Relaxed structures from a DFT study of Si substituting for Mo at the metastable form of the coincidence interface of tetragonal MoSi2(110) with O-terminated α-quartz SiO2(0001)

They can include metastable forms and reference structures, such as a clean host or a free molecule. Learned potentials proposed many of the starting structures, and made any amorphous part.

A slab (Mo47O84Si129, net moment 3.6 μB), relaxed in r2SCAN with the first 48 atoms held:
260
Lattice="13.5521 0 0 6.7438 11.755 0 0 0 35.91" pbc="T T F"
Si 11.629 4.915 14.984
Si 16.412 6.561 15.229
Si 6.897 3.696 15.343
Si 12.889 10.057 15.307
Si 10.749 0.169 15.443
Si 2.037 1.526 15.464
O 11.441 3.391 15.498
Si 7.869 8.209 15.552
O 16.243 5.187 16.089
O 13.506 8.804 16.125
O 2.252 0.127 16.235
O 16.265 7.817 16.206
O 7.321 2.45 16.288
O 6.627 4.956 16.338
O 11.479 5.898 16.261
O 17.121 10.687 16.451
O 12.354 11.065 16.483
O 11.217 1.247 16.599
O 8.364 7.029 16.608
O 7.086 9.258 16.568
O 1.825 2.641 16.655
Si 11.406 2.902 17.094
Si 16.162 5.183 17.779
Si 13.852 8.949 17.808
Si 11.579 5.293 17.901
Si 15.999 10.393 17.863
Si 7.041 2.45 17.971
Si 7.023 5.032 18.02
Si 9.335 6.453 18.048
Si 6.999 10.368 17.986
Si 11.564 10.442 18.001
Si 2.583 2.683 18.193
Mo 13.804 3.891 18.23
Mo 16.165 7.792 18.203
Mo 9.335 11.605 18.162
Mo 18.325 11.553 18.248
Mo 4.813 3.811 18.348
Mo 9.316 3.824 18.268
Si 13.864 6.447 18.31
Mo 7.016 7.773 18.266
Mo 11.55 7.816 18.341
Mo 13.792 11.643 18.301
Si 9.194 1.23 18.445
Si 4.851 1.255 18.372
Si 4.839 6.353 18.38
Si 9.421 9.106 18.389
Si 18.327 9.046 18.489
Si 13.203 1.589 18.633
O 3.892 2.483 6.498
O 10.237 9.233 6.721
O 4.858 1.249 6.793
O 8.739 5.074 6.786
O 5.331 7.552 6.794
O 12.917 1.059 6.855
O 15.034 11.204 6.992
O 15.056 5.236 7.098
O 7.737 10.991 7.83
Si 4.488 2.29 7.99
O 8.235 6.032 7.986
O 17.542 9.386 7.966
Si 13.523 0.505 8.239
O 15.644 4.262 8.239
Si 9.96 9.823 8.202
Si 9.054 4.668 8.319
Si 5.043 8.117 8.278
O 9.098 11.263 8.276
O 16.185 9.046 8.377
Si 15.355 10.52 8.401
O 5.635 3.248 8.573
Si 14.59 5.437 8.638
O 10.539 4.709 8.893
O 6.373 8.69 8.988
O 9.101 8.705 9.002
O 11.325 10.251 8.963
O 12.277 0.002 9.144
O 14.403 1.542 9.118
O 8.249 3.488 9.057
O 13.103 5.108 9.099
O 3.602 1.762 9.209
O 14.004 10.097 9.2
O 4.307 7.103 9.303
O 16.297 11.522 9.263
O 15.153 6.659 9.517
Si 6.762 3.43 9.709
Si 11.734 4.973 9.938
Si 7.729 8.615 9.851
Si 2.191 1.687 9.991
Si 12.586 10.15 9.962
Si 17.696 11.653 10.048
Si 16.588 6.888 10.26
O 6.509 4.815 10.5
O 6.718 2.18 10.722
O 11.421 6.336 10.749
O 7.719 7.214 10.658
O 2.07 3.111 10.753
O 10.797 1.258 10.911
O 12.428 8.809 10.85
O 7.773 9.847 10.909
O 11.863 3.722 10.954
O 17.888 10.374 11.039
O 12.562 11.438 10.952
O 2.281 0.491 11.087
O 3.319 5.505 11.061
O 16.433 8.13 11.294
Si 7.171 5.934 11.453
Si 6.381 0.974 11.728
Si 11.927 7.542 11.698
Si 11.23 2.505 11.811
Si 2.571 4.258 11.752
Si 8.37 10.995 11.862
Si 17.183 9.343 12.059
O 8.48 5.288 12.164
O 14.745 4.796 12.408
O 7.773 0.589 12.485
O 6.022 6.369 12.505
O 9.91 3.064 12.58
O 13.184 7.005 12.566
O 10.693 8.007 12.66
O 7.109 11.523 12.734
O 5.25 1.472 12.787
O 3.636 3.64 12.792
O 9.535 10.398 12.829
O 12.357 1.98 12.858
O 16.089 10.177 12.927
O 18.331 8.699 13.019
Si 9.237 4.375 13.246
Si 14.061 5.905 13.35
Si 5.432 7.35 13.639
Si 10.255 9.211 13.649
Si 15.22 11.379 13.562
Si 13.138 0.821 13.659
Si 4.452 2.57 13.665
O 10.439 5.231 13.93
O 15.244 6.668 14.124
O 8.135 3.958 14.352
O 13.087 5.094 14.351
O 11.607 9.698 14.395
O 9.471 0.506 14.526
O 4.319 6.57 14.508
O 14.037 10.762 14.459
O 18.806 11.707 14.537
O 14.226 1.55 14.613
O 3.368 1.829 14.615
O 5.528 3.377 14.562
O 6.721 7.722 14.56
O 9.173 8.72 14.777
Mo 1.444 1.856 20.422
Si 8.216 3.175 20.433
Si 12.69 3.279 20.45
Si 10.448 4.474 20.378
Si 14.954 4.502 20.421
Si 14.997 7.118 20.443
Si 12.706 8.432 20.435
Si 8.196 11.011 20.418
Si 12.713 10.995 20.431
Si 17.192 11.009 20.412
Si 3.676 0.538 20.475
Si 8.174 0.526 20.538
Mo 10.476 1.845 20.519
Mo 5.932 1.86 20.549
Si 3.694 3.2 20.493
Si 5.945 4.451 20.459
Mo 3.68 5.804 20.539
Mo 8.196 5.798 20.472
Mo 12.715 5.817 20.488
Si 5.954 7.087 20.502
Si 10.461 7.104 20.457
Si 8.157 8.384 20.461
Si 17.176 8.393 20.548
Mo 5.941 9.703 20.542
Mo 14.97 9.704 20.535
Si 12.714 0.45 20.595
Mo 10.43 9.722 20.555
Si 4.832 1.218 22.735
Si 9.358 1.227 22.72
Si 13.868 1.235 22.736
Si 2.544 2.526 22.718
Mo 9.334 3.821 22.741
Mo 13.849 3.819 22.719
Si 7.08 5.138 22.723
Si 11.587 5.143 22.721
Si 4.791 6.43 22.738
Si 9.303 6.426 22.694
Si 13.829 6.447 22.705
Mo 11.575 7.754 22.737
Si 9.317 9.059 22.73
Si 13.846 9.066 22.712
Si 18.362 9.052 22.744
Si 16.08 10.351 22.724
Si 7.071 2.518 22.762
Si 11.584 2.526 22.762
Mo 4.81 3.827 22.766
Si 16.1 5.142 22.751
Mo 7.056 7.743 22.765
Mo 16.093 7.744 22.777
Si 7.062 10.345 22.76
Si 11.578 10.365 22.763
Mo 9.294 11.687 22.755
Mo 13.83 11.667 22.789
Mo 18.346 11.668 22.768
Si 3.676 0.541 24.993
Si 8.21 0.588 25.044
Si 12.716 0.551 25.01
Mo 1.431 1.881 24.987
Mo 5.938 1.867 25.036
Si 3.688 3.183 25.044
Si 8.218 3.193 25.006
Si 5.912 4.46 25.011
Si 10.455 4.495 25.013
Si 14.957 4.501 24.999
Mo 3.663 5.789 25.011
Mo 8.191 5.788 24.992
Mo 12.713 5.785 24.95
Si 5.94 7.08 25.031
Si 10.455 7.1 24.954
Si 14.962 7.13 25.041
Si 8.181 8.368 25.019
Si 12.685 8.389 24.96
Si 17.228 8.407 25.008
Mo 5.931 9.691 24.991
Mo 10.424 9.711 24.985
Mo 14.984 9.73 25.005
Si 8.178 11.001 25.02
Si 17.24 11.024 25.013
Mo 10.484 1.887 25.056
Si 12.7 3.196 25.071
Si 12.708 11 25.086
Si 13.796 1.409 27.131
Mo 11.601 7.755 27.126
Si 2.579 2.335 27.229
Mo 9.36 3.865 27.201
Mo 13.881 3.918 27.206
Si 7.021 5.035 27.199
Si 9.424 6.455 27.234
Mo 7.072 7.621 27.234
Mo 16.083 7.855 27.24
Si 7.053 10.119 27.226
Si 16.163 10.437 27.247
Mo 9.215 11.602 27.21
Mo 18.402 11.673 27.218
Si 4.774 1.097 27.263
Si 7.098 2.552 27.259
Mo 4.781 3.77 27.28
Si 11.635 5.167 27.289
Si 16.108 5.354 27.286
Si 4.761 6.43 27.275
Si 13.809 6.486 27.297
Si 9.35 8.991 27.256
Si 18.4 9.009 27.269
Mo 13.749 9.163 27.329
Mo 13.841 11.71 27.29
Si 9.402 1.254 27.408
Si 11.424 10.334 27.368
Mo 11.564 2.578 27.549
Si 7.087 11.723 28.913
Si 2.479 3.797 28.963
Si 5.837 1.973 29.148
Si 8.13 5.859 29.064
Si 15.112 9.885 29.327
Si 14.554 7.613 29.405

A slab (Mo46O84Si130, net moment 3.6 μB), relaxed in r2SCAN with the first 48 atoms held:
260
Lattice="13.5521 0 0 6.7438 11.755 0 0 0 35.91" pbc="T T F"
Si 11.629 4.915 14.984
Si 16.412 6.561 15.229
Si 6.897 3.696 15.343
Si 12.889 10.057 15.307
Si 10.749 0.169 15.443
Si 2.037 1.526 15.464
O 11.441 3.391 15.498
Si 7.869 8.209 15.552
O 16.243 5.187 16.089
O 13.506 8.804 16.125
O 2.252 0.127 16.235
O 16.265 7.817 16.206
O 7.321 2.45 16.288
O 6.627 4.956 16.338
O 11.479 5.898 16.261
O 17.121 10.687 16.451
O 12.354 11.065 16.483
O 11.217 1.247 16.599
O 8.364 7.029 16.608
O 7.086 9.258 16.568
O 1.825 2.641 16.655
Si 11.406 2.902 17.094
Si 16.162 5.183 17.779
Si 13.852 8.949 17.808
Si 11.579 5.293 17.901
Si 15.999 10.393 17.863
Si 7.041 2.45 17.971
Si 7.023 5.032 18.02
Si 9.335 6.453 18.048
Si 6.999 10.368 17.986
Si 11.564 10.442 18.001
Si 2.583 2.683 18.193
Mo 13.804 3.891 18.23
Mo 16.165 7.792 18.203
Mo 9.335 11.605 18.162
Mo 18.325 11.553 18.248
Mo 4.813 3.811 18.348
Mo 9.316 3.824 18.268
Si 13.864 6.447 18.31
Mo 7.016 7.773 18.266
Mo 11.55 7.816 18.341
Mo 13.792 11.643 18.301
Si 9.194 1.23 18.445
Si 4.851 1.255 18.372
Si 4.839 6.353 18.38
Si 9.421 9.106 18.389
Si 18.327 9.046 18.489
Si 13.203 1.589 18.633
O 3.874 2.512 6.5
O 10.236 9.239 6.722
O 4.838 1.276 6.779
O 8.739 5.081 6.781
O 5.329 7.555 6.795
O 12.909 1.067 6.859
O 15.032 11.206 6.994
O 15.058 5.227 7.105
O 7.734 10.998 7.83
Si 4.479 2.307 7.988
O 8.233 6.041 7.978
O 17.541 9.392 7.969
Si 13.519 0.512 8.24
Si 9.959 9.832 8.201
O 15.643 4.261 8.255
Si 9.052 4.678 8.316
Si 5.043 8.123 8.28
O 9.097 11.273 8.268
O 16.185 9.05 8.382
Si 15.353 10.524 8.403
O 5.632 3.258 8.569
Si 14.589 5.441 8.642
O 10.537 4.72 8.891
O 6.376 8.697 8.984
O 9.104 8.716 9.006
O 11.324 10.266 8.961
O 12.276 0.008 9.148
O 14.401 1.548 9.118
O 8.247 3.499 9.055
O 13.101 5.117 9.102
O 3.599 1.774 9.209
O 14.001 10.1 9.202
O 4.311 7.109 9.307
O 16.295 11.525 9.266
O 15.155 6.667 9.515
Si 6.76 3.431 9.705
Si 7.73 8.614 9.849
Si 11.732 4.973 9.938
Si 2.19 1.686 9.991
Si 12.583 10.152 9.962
Si 17.695 11.651 10.051
Si 16.591 6.888 10.26
O 6.504 4.806 10.512
O 7.72 7.203 10.638
O 6.719 2.169 10.704
O 2.066 3.098 10.773
O 11.419 6.327 10.764
O 12.419 8.804 10.838
O 10.794 1.249 10.925
O 11.861 3.713 10.942
O 7.77 9.832 10.925
O 3.319 5.497 11.049
O 17.889 10.365 11.033
O 12.562 11.431 10.964
O 2.283 0.477 11.072
O 16.436 8.123 11.304
Si 7.166 5.938 11.452
Si 6.374 0.979 11.725
Si 11.921 7.545 11.7
Si 11.227 2.506 11.812
Si 2.563 4.262 11.755
Si 8.366 10.993 11.862
Si 17.18 9.345 12.06
O 8.472 5.299 12.175
O 14.733 4.816 12.389
O 7.761 0.606 12.497
O 6.013 6.391 12.492
O 9.907 3.072 12.573
O 13.176 7.023 12.58
O 10.683 8.016 12.655
O 7.104 11.534 12.724
O 5.235 1.492 12.768
O 3.618 3.659 12.814
O 9.529 10.408 12.839
O 12.352 1.99 12.864
O 16.079 10.188 12.912
O 18.322 8.712 13.035
Si 9.235 4.38 13.247
Si 14.056 5.914 13.349
Si 5.428 7.359 13.64
Si 15.215 11.386 13.56
Si 13.136 0.826 13.657
Si 4.444 2.579 13.665
Si 10.251 9.216 13.651
O 10.439 5.234 13.931
O 15.244 6.667 14.124
O 13.086 5.095 14.348
O 8.138 3.957 14.356
O 11.607 9.699 14.395
O 9.471 0.506 14.526
O 4.319 6.571 14.508
O 14.038 10.762 14.459
O 18.806 11.709 14.536
O 14.227 1.551 14.611
O 3.371 1.828 14.618
O 5.53 3.379 14.559
O 6.722 7.722 14.56
O 9.173 8.721 14.78
Mo 1.442 1.856 20.426
Si 8.217 3.175 20.43
Si 12.692 3.28 20.45
Si 10.45 4.476 20.377
Si 14.956 4.503 20.417
Si 14.998 7.121 20.444
Si 12.708 8.433 20.435
Si 8.193 11.011 20.421
Si 12.713 10.995 20.431
Si 17.194 11.009 20.42
Si 3.673 0.537 20.476
Si 8.175 0.525 20.535
Mo 10.477 1.845 20.517
Mo 5.931 1.86 20.544
Si 3.69 3.199 20.493
Si 5.944 4.451 20.457
Mo 3.68 5.805 20.535
Mo 8.196 5.801 20.467
Mo 12.718 5.816 20.489
Si 5.954 7.09 20.501
Si 10.464 7.107 20.462
Si 8.157 8.387 20.46
Si 17.178 8.396 20.549
Mo 5.942 9.703 20.544
Mo 14.972 9.704 20.54
Si 12.715 0.45 20.603
Mo 10.43 9.722 20.552
Si 4.826 1.217 22.728
Si 9.357 1.224 22.72
Si 2.536 2.518 22.733
Si 11.587 2.529 22.746
Mo 9.335 3.829 22.731
Mo 13.848 3.826 22.724
Si 7.08 5.136 22.71
Si 16.099 5.138 22.746
Si 11.588 5.15 22.721
Si 4.793 6.431 22.728
Si 9.303 6.427 22.687
Si 13.829 6.455 22.705
Mo 11.582 7.754 22.736
Si 9.317 9.058 22.728
Si 13.848 9.069 22.727
Si 16.08 10.355 22.744
Si 13.864 1.232 22.752
Si 7.072 2.518 22.751
Mo 4.805 3.824 22.755
Mo 7.057 7.743 22.767
Mo 16.099 7.743 22.776
Si 18.364 9.06 22.753
Si 7.056 10.346 22.778
Si 11.579 10.36 22.759
Mo 9.289 11.681 22.758
Mo 13.826 11.671 22.779
Mo 18.349 11.667 22.78
Si 10.459 7.111 24.911
Si 3.668 0.539 24.983
Si 8.203 0.579 25.022
Mo 1.407 1.877 25.014
Mo 5.936 1.874 25.013
Mo 10.462 1.89 24.998
Si 3.679 3.169 25.044
Si 8.225 3.188 25.003
Si 12.722 3.212 25.019
Si 5.907 4.45 24.981
Si 10.447 4.489 25.005
Si 14.965 4.495 25.025
Mo 3.68 5.778 24.985
Mo 8.2 5.773 24.987
Mo 12.707 5.811 24.977
Si 5.944 7.077 25.024
Si 14.976 7.135 25.019
Si 8.173 8.369 25.028
Si 12.738 8.431 25.039
Si 17.235 8.412 25
Mo 5.93 9.696 25.024
Mo 10.427 9.694 24.975
Mo 14.969 9.721 25.01
Si 8.167 11.005 25.042
Si 12.701 0.551 25.057
Si 12.708 11.002 25.057
Si 17.22 11.025 25.057
Si 4.748 1.098 27.219
Si 13.731 1.432 27.248
Si 2.541 2.312 27.248
Si 7.115 2.532 27.236
Mo 9.308 3.896 27.232
Mo 13.887 3.925 27.211
Si 6.988 5.022 27.156
Si 11.648 5.17 27.225
Si 16.135 5.303 27.229
Si 4.775 6.421 27.244
Si 9.406 6.475 27.153
Mo 7.086 7.583 27.249
Mo 11.585 7.779 27.174
Mo 16.133 7.798 27.191
Mo 9.252 11.581 27.194
Mo 13.786 11.697 27.232
Mo 18.342 11.704 27.245
Si 9.38 1.26 27.275
Si 11.521 2.582 27.274
Mo 4.77 3.763 27.273
Si 13.899 6.475 27.289
Si 9.361 9.022 27.263
Si 18.38 9.025 27.294
Si 7.063 10.072 27.315
Si 11.491 10.347 27.291
Si 16.052 10.414 27.279
Mo 13.796 9.122 27.632
Si 7.09 11.677 28.936
Si 2.488 3.803 28.957
Si 8.191 5.76 29.005
Si 5.866 1.906 29.096
Si 12.736 7.256 29.324
Si 14.972 7.747 29.403

A slab (Mo46O84Si130, net moment 3.6 μB), relaxed in r2SCAN with the first 48 atoms held:
260
Lattice="13.5521 0 0 6.7438 11.755 0 0 0 35.91" pbc="T T F"
Si 11.629 4.915 14.984
Si 16.412 6.561 15.229
Si 6.897 3.696 15.343
Si 12.889 10.057 15.307
Si 10.749 0.169 15.443
Si 2.037 1.526 15.464
O 11.441 3.391 15.498
Si 7.869 8.209 15.552
O 16.243 5.187 16.089
O 13.506 8.804 16.125
O 2.252 0.127 16.235
O 16.265 7.817 16.206
O 7.321 2.45 16.288
O 6.627 4.956 16.338
O 11.479 5.898 16.261
O 17.121 10.687 16.451
O 12.354 11.065 16.483
O 11.217 1.247 16.599
O 8.364 7.029 16.608
O 7.086 9.258 16.568
O 1.825 2.641 16.655
Si 11.406 2.902 17.094
Si 16.162 5.183 17.779
Si 13.852 8.949 17.808
Si 11.579 5.293 17.901
Si 15.999 10.393 17.863
Si 7.041 2.45 17.971
Si 7.023 5.032 18.02
Si 9.335 6.453 18.048
Si 6.999 10.368 17.986
Si 11.564 10.442 18.001
Si 2.583 2.683 18.193
Mo 13.804 3.891 18.23
Mo 16.165 7.792 18.203
Mo 9.335 11.605 18.162
Mo 18.325 11.553 18.248
Mo 4.813 3.811 18.348
Mo 9.316 3.824 18.268
Si 13.864 6.447 18.31
Mo 7.016 7.773 18.266
Mo 11.55 7.816 18.341
Mo 13.792 11.643 18.301
Si 9.194 1.23 18.445
Si 4.851 1.255 18.372
Si 4.839 6.353 18.38
Si 9.421 9.106 18.389
Si 18.327 9.046 18.489
Si 13.203 1.589 18.633
O 3.88 2.503 6.499
O 10.237 9.239 6.722
O 4.845 1.268 6.785
O 8.74 5.083 6.782
O 5.331 7.556 6.795
O 12.909 1.067 6.859
O 15.032 11.206 6.994
O 15.059 5.228 7.105
O 7.735 10.998 7.829
Si 4.482 2.304 7.988
O 8.234 6.042 7.979
O 17.542 9.391 7.968
Si 13.52 0.512 8.24
Si 9.96 9.833 8.201
O 15.642 4.261 8.255
Si 9.053 4.679 8.316
Si 5.044 8.123 8.279
O 9.098 11.273 8.269
O 16.185 9.05 8.381
Si 15.354 10.524 8.403
O 5.632 3.259 8.569
Si 14.59 5.442 8.643
O 10.537 4.719 8.892
O 6.376 8.698 8.984
O 9.104 8.717 9.006
O 11.325 10.266 8.961
O 12.278 0.006 9.148
O 14.402 1.549 9.117
O 8.247 3.5 9.055
O 13.101 5.12 9.102
O 3.6 1.774 9.21
O 14.003 10.101 9.203
O 4.312 7.109 9.307
O 16.297 11.526 9.266
O 15.156 6.667 9.515
Si 6.76 3.431 9.706
Si 7.73 8.614 9.849
Si 11.732 4.974 9.939
Si 2.19 1.686 9.991
Si 12.584 10.153 9.962
Si 17.697 11.652 10.051
Si 16.592 6.888 10.26
O 6.504 4.806 10.513
O 7.721 7.202 10.636
O 6.719 2.169 10.703
O 2.067 3.098 10.773
O 11.418 6.329 10.764
O 12.42 8.804 10.839
O 10.796 1.252 10.922
O 11.863 3.715 10.944
O 7.77 9.831 10.926
O 3.319 5.497 11.049
O 17.889 10.367 11.034
O 12.562 11.431 10.965
O 2.283 0.476 11.072
O 16.438 8.123 11.303
Si 7.165 5.938 11.452
Si 6.374 0.979 11.725
Si 11.921 7.546 11.7
Si 11.227 2.507 11.811
Si 2.562 4.263 11.754
Si 8.366 10.993 11.862
Si 17.18 9.346 12.06
O 8.471 5.301 12.176
O 14.732 4.816 12.388
O 7.761 0.607 12.497
O 6.013 6.394 12.491
O 9.907 3.074 12.572
O 13.175 7.023 12.581
O 10.683 8.017 12.655
O 7.103 11.535 12.723
O 5.234 1.493 12.767
O 3.617 3.661 12.815
O 9.528 10.409 12.84
O 12.352 1.99 12.865
O 16.078 10.188 12.911
O 18.321 8.714 13.037
Si 9.235 4.38 13.247
Si 14.055 5.914 13.348
Si 5.428 7.36 13.64
Si 15.215 11.386 13.56
Si 13.136 0.827 13.657
Si 4.444 2.58 13.665
Si 10.251 9.217 13.651
O 10.439 5.234 13.931
O 15.244 6.666 14.123
O 13.086 5.095 14.348
O 8.138 3.956 14.356
O 11.607 9.699 14.395
O 9.471 0.506 14.526
O 4.319 6.571 14.508
O 14.038 10.762 14.459
O 18.806 11.709 14.536
O 14.227 1.551 14.611
O 3.371 1.828 14.618
O 5.53 3.379 14.559
O 6.722 7.722 14.559
O 9.174 8.721 14.78
Mo 1.443 1.855 20.425
Si 8.216 3.176 20.427
Si 12.692 3.278 20.449
Si 10.45 4.475 20.374
Si 14.955 4.5 20.422
Si 14.998 7.119 20.443
Si 12.705 8.431 20.439
Si 8.194 11.01 20.418
Si 12.713 10.994 20.43
Si 17.193 11.008 20.415
Si 3.673 0.537 20.471
Si 8.175 0.525 20.532
Mo 10.479 1.846 20.518
Mo 5.931 1.861 20.542
Si 3.692 3.201 20.492
Si 5.944 4.453 20.458
Mo 3.68 5.806 20.541
Mo 8.199 5.801 20.473
Mo 12.716 5.817 20.489
Si 5.955 7.088 20.505
Si 10.463 7.106 20.464
Si 8.158 8.384 20.463
Si 17.178 8.395 20.547
Mo 5.941 9.702 20.545
Mo 14.97 9.702 20.542
Si 12.714 0.45 20.6
Mo 10.43 9.719 20.555
Si 4.825 1.221 22.719
Si 9.36 1.225 22.715
Si 13.867 1.234 22.745
Si 2.542 2.523 22.72
Si 7.071 2.52 22.743
Mo 9.337 3.825 22.732
Mo 13.845 3.824 22.727
Si 7.08 5.14 22.717
Si 11.59 5.143 22.706
Si 4.792 6.431 22.74
Si 9.307 6.431 22.703
Si 13.828 6.447 22.7
Si 9.319 9.056 22.735
Si 13.841 9.068 22.722
Si 16.078 10.358 22.733
Si 11.586 2.522 22.765
Mo 4.808 3.828 22.758
Si 16.102 5.139 22.753
Mo 7.058 7.743 22.772
Mo 11.58 7.749 22.754
Mo 16.096 7.744 22.78
Si 18.36 9.053 22.753
Si 7.058 10.342 22.769
Si 11.576 10.36 22.758
Mo 9.292 11.679 22.754
Mo 13.825 11.674 22.775
Mo 18.342 11.664 22.775
Si 3.659 0.538 24.973
Si 12.705 0.542 25.018
Si 8.209 0.583 25.034
Mo 1.433 1.871 24.991
Mo 5.935 1.875 25.003
Mo 10.484 1.884 25.047
Si 8.221 3.193 24.97
Si 5.912 4.463 25.007
Si 10.446 4.489 24.969
Si 14.968 4.477 25.006
Mo 3.671 5.781 25.014
Mo 8.196 5.786 24.992
Mo 12.722 5.802 24.98
Si 5.941 7.078 25.038
Si 10.477 7.112 24.985
Si 14.992 7.143 24.986
Si 8.188 8.367 25.04
Si 12.704 8.412 25.034
Si 17.217 8.411 25.026
Mo 5.927 9.688 25.004
Mo 10.442 9.699 24.995
Mo 14.958 9.735 25
Si 8.174 10.995 25.029
Si 12.703 11.037 25.035
Si 3.688 3.177 25.05
Si 12.699 3.181 25.091
Si 17.219 11.015 25.05
Si 13.798 1.382 27.143
Si 13.956 6.372 27.112
Mo 7.05 0.027 27.231
Si 4.735 1.099 27.179
Si 7.123 2.586 27.167
Mo 9.362 3.861 27.166
Mo 13.847 3.895 27.236
Si 7.014 5.051 27.212
Si 11.568 5.133 27.178
Si 9.423 6.461 27.204
Mo 7.083 7.622 27.238
Mo 11.662 7.74 27.247
Mo 16.071 7.808 27.196
Mo 9.221 11.594 27.201
Mo 18.376 11.685 27.231
Si 2.547 2.345 27.281
Mo 4.801 3.734 27.288
Si 16.17 5.299 27.319
Si 4.767 6.441 27.285
Si 9.398 9.002 27.294
Si 18.378 8.987 27.285
Si 13.816 9.293 27.271
Si 7.036 10.105 27.261
Si 11.491 10.34 27.282
Si 16.052 10.435 27.27
Si 9.377 1.231 27.394
Mo 11.558 2.533 27.613
Si 7.08 11.71 28.939
Si 5.935 1.854 29.03
Si 13.974 7.754 29.001
Si 2.535 3.79 29.052
Si 8.184 5.831 29.059
Si 12.758 5.713 29.174
